Relaxed crystal structures

AsS5Br (P1), relaxed in r2SCAN+rVV10:
{"group": "P1", "cell": {"a": 4.948, "b": 6.313, "c": 6.653, "alpha": 97.12, "beta": 99.37, "gamma": 111.95}, "sites": [["As", "1a", 0, 0, 0], ["S", "1a", 0.0775, 0.4867, 0.2955], ["S", "1a", 0.1074, 0.0046, 0.6774], ["S", "1a", 0.7508, 1.0241, 0.4861], ["S", "1a", 0.8056, 0.364, 0.4983], ["S", "1a", 0.8326, 0.2908, 0.009], ["Br", "1a", 0.518, 0.6885, 0.8994]]}

LiIn2AsS2 (I-4m2), relaxed in r2SCAN+rVV10:
{"group": "I-4m2", "cell": {"a": 4.127, "c": 17.061}, "sites": [["Li", "2a", 0, 0, 0], ["In", "4e", 0, 0, 0.3421], ["As", "2c", 0, 0.5, 0.25], ["S", "4f", 0, 0.5, 0.5745]]}

NaSrAsS4 (Ama2), relaxed in r2SCAN+rVV10:
{"group": "Ama2", "cell": {"a": 10.119, "b": 10.029, "c": 6.749}, "sites": [["Na", "4b", 0.25, 0.1885, 0], ["Sr", "4a", 0, 0, 0.4459], ["As", "4b", 0.25, 0.2838, 0.4728], ["S", "4b", 0.25, 0.0927, 0.628], ["S", "4b", 0.25, 0.4347, 0.7055], ["S", "8c", 0.0722, 0.2874, 0.2924]]}
